Relaxed surfaces of V3B7 (P6/m)

Miller indices refer to the conventional cell with roughly a = 7.9 Å, c = 3.0 Å. A slab's termination, or an adsorbate's site, needn't be the most stable one. Unless it was free, the lattice is the bulk crystal's, which may come from another functional.

A (12-31) slab (84 B and 36 V atoms), relaxed in r2SCAN:
120
Lattice="8.418 0 0 1.5462 9.7658 0 0 0 25.0048" pbc="T T F"
B 2.614 1.377 7.326
B 5.26 2.773 7.32
B 7.874 4.168 7.324
B 7.368 8.371 7.324
B 2.102 5.52 7.373
B 4.757 6.927 7.369
B 8.367 0.09 7.711
V 6.325 0.743 7.734
B 4.23 1.527 7.694
V 0.549 2.133 7.743
B 6.861 2.919 7.742
V 3.177 3.523 7.714
B 1.072 4.29 7.689
V 5.815 4.926 7.72
V 8.446 6.279 7.738
B 6.354 7.101 7.678
V 5.284 9.09 7.724
B 3.681 5.755 7.774
B 1.605 0.189 7.853
B 8.91 8.544 7.862
B 4.735 0.592 9.222
B 7.368 1.961 9.244
B 1.559 3.371 9.232
B 4.2 4.787 9.211
B 6.841 6.17 9.215
B 9.502 7.58 9.172
B 3.618 8.922 9.161
V 2.641 1.399 9.604
V 5.256 2.786 9.583
V 7.886 4.179 9.598
V 2.087 5.558 9.589
V 4.739 6.966 9.588
V 7.317 8.35 9.6
B 6.309 0.798 9.917
B 0.509 2.186 9.921
B 3.152 3.584 9.889
B 5.784 4.967 9.903
B 8.419 6.386 9.898
B 2.603 7.781 9.894
B 5.211 9.161 9.888
B 1.015 1.204 11.196
B 3.687 2.601 11.213
B 6.305 3.975 11.22
B 8.911 5.382 11.215
B 3.13 6.793 11.188
B 5.753 8.179 11.206
B 8.398 9.596 11.19
V 4.708 0.599 11.522
V 1.573 3.404 11.522
V 4.175 4.79 11.521
V 6.819 6.206 11.518
V 9.449 7.576 11.534
V 3.656 8.977 11.523
B 8.399 0.035 11.836
B 2.605 1.406 11.84
B 2.087 5.587 11.842
B 7.345 8.393 11.844
B 5.274 2.805 11.857
B 7.852 4.182 11.865
B 4.711 6.971 11.854
B 5.789 1.833 13.14
B 8.367 3.21 13.148
B 3.136 0.428 13.163
B 2.617 4.609 13.164
B 5.241 5.98 13.169
B 7.842 7.387 13.161
B 2.058 8.81 13.151
V 1.047 1.225 13.483
V 3.65 2.611 13.483
V 8.933 5.416 13.483
V 3.113 6.803 13.482
V 5.738 8.205 13.471
V 8.368 9.574 13.487
B 4.73 0.632 13.79
B 7.335 2.04 13.785
B 1.536 3.414 13.792
B 4.208 4.811 13.809
B 6.789 6.185 13.815
B 9.434 7.601 13.799
B 3.639 8.988 13.817
B 7.857 1.048 15.102
B 2.071 2.43 15.115
B 4.714 3.829 15.084
B 7.332 5.216 15.088
B 1.558 6.62 15.117
B 4.165 7.999 15.111
B 6.768 9.395 15.107
V 3.136 0.456 15.416
V 5.754 1.836 15.407
V 8.384 3.229 15.422
V 2.582 4.616 15.401
V 7.87 7.431 15.404
V 2.029 8.815 15.417
B 1.023 1.228 15.794
B 3.663 2.644 15.772
B 6.272 4.054 15.761
B 8.906 5.422 15.783
B 3.151 6.859 15.844
B 5.684 8.2 15.833
B 8.345 9.611 15.789
B 6.276 7.236 17.142
B 1.542 0.26 17.231
B 3.618 5.826 17.152
V 7.825 1.089 17.284
B 4.151 1.724 17.316
V 2.046 2.491 17.291
B 6.779 3.096 17.263
V 4.673 3.882 17.262
B 0.992 4.488 17.311
V 7.315 5.272 17.271
B 5.273 5.924 17.294
V 1.485 6.691 17.281
B 8.833 8.68 17.327
V 6.74 9.502 17.267
B 3.12 0.494 17.632
B 2.012 8.853 17.636
B 5.766 1.846 17.681
B 8.381 3.241 17.685
B 2.608 4.638 17.679
B 7.818 7.409 17.681

A (20-21) slab (70 B and 30 V atoms), relaxed in r2SCAN:
100
Lattice="7.8674 0 0 3.9337 9.0713 0 0 0 25.6596" pbc="T T F"
B 7.331 0.313 7.565
B 7.907 4.419 7.632
B 1.089 0.104 7.717
V 8.387 2.122 7.717
B 9.524 4.18 7.834
B 8.429 8.584 7.929
V 8.967 6.296 8.009
B 10.057 8.313 8.005
B 6.696 3.414 8.241
V 5.663 1.412 8.282
B 5.05 3.693 8.264
B 5.607 7.803 8.491
V 6.23 5.571 8.582
B 7.278 7.547 8.561
V 2.801 0.691 8.833
B 2.259 2.898 8.753
B 3.937 2.65 8.93
B 10.69 7.069 9.061
V 3.357 4.849 9.157
B 4.493 6.82 9.3
B 7.291 2.224 9.548
B 1.122 1.982 9.772
V 8.42 4.17 9.84
B 7.852 6.384 9.837
B 4.499 1.477 10.148
B 9.562 6.144 10.054
V 8.988 8.335 10.136
B 6.192 1.232 10.391
V 5.615 3.439 10.449
B 5.051 5.645 10.448
B 6.743 5.383 10.708
V 6.178 7.597 10.728
B 1.662 0.747 10.799
B 3.357 0.493 10.994
V 2.816 2.703 11.046
B 2.235 4.895 11.119
B 3.933 4.658 11.313
B 6.763 0.027 11.429
V 3.374 6.86 11.364
B 4.489 8.856 11.635
B 7.31 4.169 11.805
B 8.973 3.931 12.007
V 8.428 6.166 12.022
B 7.867 8.355 12.091
B 9.565 8.12 12.292
V 5.037 1.238 12.359
B 4.509 3.452 12.412
B 6.198 3.209 12.628
V 5.6 5.426 12.671
B 5.059 7.633 12.71
B 6.743 7.369 12.949
V 2.268 0.505 12.988
B 1.67 2.721 13.032
B 3.359 2.478 13.247
V 2.831 4.692 13.301
B 10.104 6.882 13.368
B 3.934 6.647 13.569
V 11.24 8.835 13.637
B 6.761 2 13.652
B 8.425 1.762 13.855
B 7.312 6.145 14.025
B 8.972 5.904 14.231
B 3.935 1.273 14.347
V 8.427 8.141 14.296
B 5.632 1.036 14.541
V 5.051 3.227 14.613
B 4.511 5.438 14.666
B 6.205 5.183 14.86
V 5.623 7.405 14.932
B 1.125 0.548 14.951
B 2.817 0.285 15.212
V 2.252 2.491 15.21
B 9.543 4.699 15.269
B 3.369 4.454 15.512
V 10.68 6.667 15.524
B 10.106 8.858 15.605
V 7.315 1.76 15.82
B 3.949 8.618 15.823
B 6.745 3.949 15.887
B 8.444 3.706 16.112
B 7.308 8.182 16.359
V 4.51 1.081 16.503
B 8.978 7.933 16.598
B 3.93 3.281 16.73
V 5.067 5.239 16.826
B 5.609 3.033 16.907
V 1.637 0.359 17.078
B 4.523 7.455 17.099
B 6.194 7.199 17.169
B 2.817 2.238 17.396
B 1.171 2.516 17.418
V 2.204 4.518 17.377
B 3.372 6.418 17.73
B 9.611 6.689 17.654
V 10.701 8.706 17.65
B 6.211 1.75 17.825
V 7.348 3.809 17.942
B 6.778 5.827 17.943
B 7.828 1.512 18.028
B 8.404 5.617 18.094

A (11-21) slab (70 B and 30 V atoms), relaxed in r2SCAN with the first 35 atoms held:
100
Lattice="8.418 0 0 -2.6113 8.0027 0 0 0 26.4456" pbc="T T F"
V -2.077 7.064 11.194
B 2.114 0.743 11.334
B 6.883 3.374 11.344
V 0.007 5.034 11.513
B 0.567 1.322 11.669
B 1.616 6.624 11.696
B 3.694 4.55 12.045
B 0.033 7.251 12.018
V 4.253 0.838 12.201
B 5.795 2.498 12.37
B 2.146 5.129 12.38
V 3.726 6.81 12.52
B 7.93 0.421 12.696
B 4.211 3.09 12.713
V 5.849 4.712 12.864
B 6.339 1.002 13.048
B -1.014 6.337 13.048
V -0.523 2.628 13.233
B 1.115 4.249 13.383
B 5.814 6.919 13.401
V 1.6 0.53 13.577
B 3.18 2.211 13.716
B -0.47 4.842 13.726
V 1.072 6.502 13.896
B 5.293 0.089 14.079
B 1.632 2.79 14.051
B 3.709 0.716 14.4
B 4.759 6.018 14.428
V 5.318 2.306 14.583
B 6.861 3.966 14.753
B 3.211 6.597 14.763
V 7.402 0.275 14.903
B 0.577 1.888 15.078
B 5.276 4.558 15.096
V -1.504 6.18 15.246
B 1.623 1.718 7.523
V -0.433 5.977 7.569
B 1.083 7.576 7.638
B 2.14 0.135 7.823
B 0.103 2.267 7.819
V 1.59 3.775 7.951
B 3.203 5.492 7.995
B 1.631 6.043 8.032
V 3.629 1.756 8.226
B 5.296 3.415 8.303
B 3.732 3.977 8.443
V 3.118 7.65 8.537
B 7.358 1.3 8.55
B 5.787 1.884 8.77
B -1.59 7.233 8.843
V 5.23 5.574 8.875
V -1.029 3.507 9.145
B 5.273 7.818 9.2
B 0.56 5.163 9.297
B -1.042 5.759 9.617
B 2.667 3.105 9.681
V 0.548 7.385 9.832
B 4.752 1.031 9.971
B 1.092 3.695 10.044
V 2.656 5.319 10.19
B 3.171 1.615 10.345
B 4.249 6.951 10.311
V 4.768 3.233 10.517
B 6.33 4.856 10.655
B 2.656 7.53 10.656
V 6.858 1.166 10.82
B 0.048 2.786 11.015
B 4.743 5.443 11.011
B 7.414 2.475 15.442
B 0.054 7.809 15.43
V 0.558 4.089 15.621
B 1.075 0.392 15.794
B 2.166 5.721 15.758
V 2.675 2.021 15.913
B 4.242 3.655 16.077
B 0.578 6.301 16.126
V 2.144 7.956 16.242
B 6.348 1.543 16.437
B 2.679 4.246 16.45
B 4.758 2.161 16.78
V 6.383 3.795 16.913
B 5.865 7.517 16.877
B 6.909 0.071 17.24
V 0.037 1.763 17.287
B -0.463 5.46 17.289
B 1.639 3.366 17.625
B 6.369 6.04 17.552
V -0.403 7.681 17.556
B 0.055 3.948 17.943
V 1.676 5.595 17.881
B 3.696 1.268 18.018
B 2.128 1.841 18.105
V 3.795 3.496 18.222
B 3.173 7.193 18.223
B 3.768 5.637 18.373
B 1.629 7.738 18.441
V 5.836 1.489 18.517
B 5.303 5.036 18.471
B 7.343 2.966 18.742
B 5.792 3.522 19.036

A (41-52) slab (140 B and 60 V atoms), relaxed in r2SCAN:
200
Lattice="9.8875 0 0 4.4464 15.3877 0 0 0 26.1279" pbc="T T F"
B 10.275 4.777 8.313
B 11.135 6.182 8.331
B 6.678 6.978 8.318
B 7.539 8.385 8.304
B 3.158 9.254 8.319
B 4.015 10.66 8.312
B 9.424 11.428 8.304
B 10.287 12.841 8.326
B 4 2.611 8.35
B 4.863 4.018 8.35
V 6.297 2.159 8.495
V 2.696 4.398 8.471
V 8.924 6.502 8.465
V 5.389 8.786 8.471
V 11.751 11.062 8.47
V 8.184 13.117 8.488
B 7.531 0.468 8.583
B 8.382 1.874 8.565
B 10.582 7.664 8.986
B 11.481 9.065 8.992
B 10.772 3.409 9.138
B 5.463 10.864 9.13
B 4.454 1.216 9.19
B 7.144 5.636 9.223
B 8.966 8.572 9.176
B 9.912 10.077 9.187
B 11.714 13.059 9.199
B 9.88 1.992 9.318
B 6.27 4.185 9.266
B 2.698 6.4 9.251
B 3.597 7.868 9.254
B 6.313 12.314 9.324
B 12.57 14.487 9.339
B 8.006 15.16 9.325
V 2.274 1.7 9.444
V 8.517 3.825 9.39
V 4.944 6.025 9.391
V 7.678 10.428 9.386
V 10.294 14.828 9.395
V 4.008 12.578 9.453
B 0.456 0.715 10.334
B 13.918 14.648 10.347
B 2.187 3.666 10.412
B 3.096 5.155 10.43
B 8.476 5.865 10.431
B 9.388 7.359 10.441
B 4.893 8.08 10.425
B 5.827 9.562 10.418
B 11.184 10.268 10.436
B 12.09 11.764 10.438
B 8.495 13.928 10.439
B 5.784 1.472 10.453
B 6.682 2.941 10.472
V 4.445 3.305 10.473
V 10.735 5.509 10.464
V 7.147 7.697 10.45
V 3.571 9.922 10.457
V 9.852 12.092 10.467
B 7.612 12.435 10.456
V 6.277 14.267 10.464
B 6.275 0.22 11.48
V 4.006 0.554 11.463
B 1.763 0.919 11.451
B 2.669 2.391 11.487
V 10.304 2.754 11.471
B 8.026 3.101 11.487
B 8.942 4.562 11.472
V 6.703 4.967 11.466
B 4.466 5.305 11.475
B 5.363 6.785 11.468
V 3.135 7.143 11.491
B 10.726 7.56 11.478
B 11.61 8.994 11.482
B 7.185 9.711 11.48
B 8.08 11.141 11.499
V 5.808 11.554 11.473
B 3.565 11.921 11.49
B 4.446 13.398 11.473
V 12.084 13.75 11.484
B 9.853 14.124 11.485
V 9.873 0.013 12.529
B 7.593 0.411 12.527
B 8.471 1.849 12.524
V 2.627 4.419 12.507
B 10.288 4.777 12.541
B 11.181 6.262 12.533
B 6.707 6.993 12.544
B 7.611 8.461 12.545
V 5.331 8.801 12.532
B 3.084 9.181 12.532
V 11.649 11.028 12.539
V 8.031 13.214 12.54
B 5.783 13.552 12.548
B 6.66 15.034 12.53
B 4.016 2.584 12.557
B 4.903 4.029 12.563
V 8.939 6.587 12.553
B 4.01 10.64 12.561
B 9.382 11.35 12.552
B 10.268 12.827 12.553
B 4.454 1.324 13.576
V 2.187 1.647 13.589
B 9.826 2.035 13.566
B 10.752 3.494 13.596
V 8.506 3.873 13.596
B 6.226 4.213 13.583
B 7.129 5.681 13.583
V 4.898 6.087 13.575
B 2.655 6.412 13.595
B 3.549 7.897 13.586
V 11.21 8.256 13.621
B 8.933 8.645 13.565
B 9.82 10.09 13.571
B 5.365 10.825 13.604
B 6.244 12.263 13.601
V 3.964 12.661 13.598
B 11.623 13.028 13.597
B 12.5 14.51 13.579
V 10.252 14.848 13.588
B 8.015 15.235 13.575
B 0.384 0.753 14.638
B 5.756 1.533 14.629
B 6.652 2.963 14.648
B 2.226 3.68 14.646
B 3.111 5.114 14.65
V 10.702 5.531 14.636
B 5.811 9.573 14.641
B 11.167 10.283 14.641
B 7.562 12.454 14.648
B 8.43 13.938 14.643
V 6.199 14.312 14.644
V 8.028 1.12 14.655
B 8.473 5.89 14.66
B 9.37 7.369 14.652
V 7.133 7.707 14.661
B 4.895 8.112 14.656
V 3.533 9.921 14.657
B 12.073 11.755 14.677
V 9.83 12.121 14.665
B 13.837 14.664 14.655
B 6.225 0.239 15.672
V 3.984 0.582 15.661
B 1.747 0.91 15.69
B 2.653 2.406 15.692
V 10.266 2.752 15.671
B 8.01 3.113 15.709
B 8.944 4.594 15.703
V 6.689 4.977 15.677
B 4.448 5.315 15.687
B 5.361 6.81 15.697
V 3.102 7.166 15.664
B 10.741 7.519 15.697
B 11.65 9.008 15.715
V 9.391 9.369 15.655
B 7.155 9.734 15.656
B 8.053 11.202 15.674
V 12.006 13.795 15.663
B 9.788 14.134 15.689
B 3.493 11.959 15.794
B 4.365 13.414 15.781
V 9.828 0.096 16.675
V 6.159 2.247 16.742
V 8.892 6.65 16.737
V 5.32 8.85 16.738
V 11.562 10.974 16.684
V 7.989 13.234 16.733
B 7.523 0.36 16.804
B 3.957 10.682 16.81
B 10.277 12.902 16.803
B 5.713 13.575 16.788
B 3.924 2.597 16.941
B 10.239 4.807 16.874
B 11.138 6.274 16.877
B 6.692 7.039 16.905
B 7.566 8.489 16.861
B 9.382 11.458 16.938
B 6.569 15.003 16.929
B 8.374 1.81 16.997
B 4.871 4.102 16.952
B 3.064 9.265 16.99
B 2.356 3.61 17.136
B 3.255 5.01 17.142
B 6.305 12.206 17.545
V 7.54 10.515 17.633
B 5.454 10.801 17.563
V 10.099 14.945 17.64
V 2.086 1.612 17.658
V 8.447 3.888 17.656
V 4.912 6.172 17.663
V 11.14 8.277 17.657
B 4.412 1.246 17.824
B 9.821 2.014 17.816
B 10.679 3.421 17.809
B 6.298 4.289 17.824
B 7.158 5.696 17.81
B 2.701 6.492 17.797
B 3.562 7.897 17.815
B 8.973 8.657 17.778
B 9.836 10.063 17.778
B 7.996 15.221 17.801

A (21-31) slab (84 B and 36 V atoms), relaxed in r2SCAN:
120
Lattice="8.418 0 0 -1.5462 9.7658 0 0 0 26.6972" pbc="T T F"
B 5.264 3.627 7.803
V 5.239 5.758 7.944
B 3.75 4.265 7.985
B 2.169 9.476 8.074
V 3.797 1.898 8.182
B 2.207 0.338 8.27
B 0.489 5.644 8.373
B 7.346 6.24 8.484
V 0.586 7.832 8.463
B 5.849 2.258 8.575
B 7.396 1.705 8.701
V 7.256 3.976 8.7
B 4.278 7.489 8.879
B 2.701 8.105 8.877
V 5.752 0.056 8.963
B 1.87 1.862 8.975
B 2.621 3.583 9.032
B 0.383 2.57 9.147
B 1.004 4.293 9.237
V 2.638 5.856 9.165
B -0.513 9.461 9.365
B 7.877 0.324 9.572
B 6.331 5.613 9.785
V 6.326 7.82 9.75
B 4.783 1.716 10.042
V 4.756 3.975 10.03
B 4.732 6.238 9.981
B 3.179 2.378 10.236
V 3.194 0.07 10.298
B 1.64 7.55 10.307
B 0.045 8.234 10.496
B 0.049 3.69 10.611
V 0.011 5.953 10.555
B 6.863 4.314 10.805
V 6.852 2.045 10.87
B 5.32 9.522 10.858
B 5.281 0.41 11.058
V 3.723 7.908 11.089
B 3.671 5.589 11.18
B 2.13 6.251 11.342
B 2.121 1.773 11.43
B 0.579 2.415 11.616
V 0.53 0.084 11.693
B -1.015 7.601 11.71
V 5.84 5.976 11.949
B 5.81 8.241 11.902
B 5.793 3.707 12.019
V 4.252 2.064 12.235
B 4.209 4.369 12.208
B 2.682 9.553 12.284
B 2.645 0.477 12.446
V 1.082 7.964 12.498
B 1.116 5.658 12.558
B -0.473 6.31 12.736
B 7.93 1.778 12.825
V -0.514 4.042 12.813
V 6.331 0.164 13.041
B 6.341 2.419 13.03
B 4.754 7.611 13.117
B 3.205 8.26 13.294
B 3.186 3.77 13.403
B 1.637 4.418 13.58
V 1.606 2.1 13.656
B 0.05 9.611 13.667
B 0.007 0.486 13.872
V 6.905 7.987 13.884
B 6.864 5.72 13.961
B 5.275 6.371 14.139
V 5.309 4.065 14.199
B 5.292 1.787 14.251
B 3.709 2.477 14.413
V 3.685 0.2 14.462
B 2.182 7.661 14.489
V 0.551 6.054 14.748
B 0.598 8.323 14.678
B 0.581 3.788 14.795
V 7.407 2.179 15.005
B 7.406 4.429 14.987
B 5.812 9.615 15.081
B 5.816 0.491 15.267
B 4.261 5.779 15.355
B 2.72 6.441 15.517
B 2.656 1.854 15.639
V 2.668 4.121 15.608
V 1.085 0.218 15.827
B 1.071 2.507 15.839
B -0.472 7.715 15.892
V 6.38 6.076 16.142
B 6.342 8.339 16.087
B 6.346 3.795 16.201
V 4.743 2.194 16.399
B 4.75 4.48 16.39
B 3.212 9.652 16.461
B 3.154 0.548 16.655
B 1.659 5.792 16.716
V 1.635 8.055 16.667
V 0.065 4.209 16.947
B 0.06 6.416 16.913
B 0.06 1.939 17.125
B 6.904 2.569 17.332
V 3.753 6.174 17.533
B 5.387 7.736 17.46
B 6.008 9.46 17.55
B 6.067 0.401 17.722
V 2.185 2.208 17.734
B 3.77 8.446 17.665
B 3.69 3.925 17.82
B 2.113 4.54 17.818
B 0.541 0.559 17.996
V -0.865 8.053 17.997
B 2.088 0.005 18.122
V 5.804 4.197 18.234
B 7.463 5.789 18.214
B 5.902 6.386 18.324
B 5.73 1.926 18.427
V 4.14 0.365 18.515
B 4.221 2.553 18.623
B 2.641 7.765 18.712
V 1.152 6.271 18.753
B 1.127 8.402 18.895
